Relaxed structures from a DFT study of gaseous BCl2(O2CH); name: dichloro(formato)borane

They can include metastable forms and fragments. An ion may have rearranged or come apart. Learned potentials proposed many of the starting structures.

The neutral form of BCl2(O2CH) (1 B, 1 C, 2 Cl, 1 H and 2 O atoms, singlet), relaxed in ωB97X-D3(BJ):
7
pbc="F F F"
B 0.134 -1.024 0.47
Cl -0.283 -2.713 0.336
Cl 1.383 -0.515 1.571
O -0.614 -0.143 -0.262
C -0.273 1.138 -0.604
O 0.835 1.511 -0.807
H -1.182 1.745 -0.704

The cation of BCl2(O2CH) (1 B, 1 C, 2 Cl, 1 H and 2 O atoms, charge +1, doublet), relaxed in ωB97X-D3(BJ):
7
pbc="F F F"
B -0.037 -1.122 0.229
Cl -0.654 -2.686 0.25
Cl 1.516 -0.648 0.937
O -0.728 -0.048 -0.369
C -0.201 1.144 -0.358
O 0.887 1.421 0.15
H -0.782 1.939 -0.839

The anion of BCl2(O2CH) (1 B, 1 C, 2 Cl, 1 H and 2 O atoms, charge -1, doublet), relaxed in ωB97X-D3(BJ):
7
pbc="F F F"
B -0.612 -0.034 -0.246
Cl -2.023 -1.256 -0.166
Cl -1.14 1.428 -1.3
O -0.056 0.359 1.066
C 1.101 -0.225 0.603
O 0.688 -0.609 -0.652
H 2.042 0.337 0.694

The neutral form of BCl(O2CH) (1 B, 1 C, 1 Cl, 1 H and 2 O atoms, doublet), relaxed in ωB97X-D3(BJ):
6
pbc="F F F"
B -0.035 -0.172 -0.765
Cl -0.017 -0.364 -2.474
O -0.979 0.397 0.09
C -0.076 -0.005 1.076
O 0.881 -0.548 0.217
H 0.225 0.692 1.856

The cation of BCl(O2CH) (1 B, 1 C, 1 Cl, 1 H and 2 O atoms, charge +1, singlet), relaxed in ωB97X-D3(BJ):
6
pbc="F F F"
B -0.024 -0.166 -0.858
Cl -0.072 -0.48 -2.471
O -0.883 0.554 0.109
C 0.027 0.183 0.945
O 0.894 -0.482 0.259
H 0.058 0.391 2.016

The anion of BCl(O2CH) (1 B, 1 C, 1 Cl, 1 H and 2 O atoms, charge -1, singlet), relaxed in ωB97X-D3(BJ):
6
pbc="F F F"
B -0.035 -0.159 -0.667
Cl 0.003 -0.335 -2.471
O -1.018 0.392 0.07
C -0.154 -0.121 1.26
O 0.888 -0.602 0.207
H 0.315 0.826 1.602
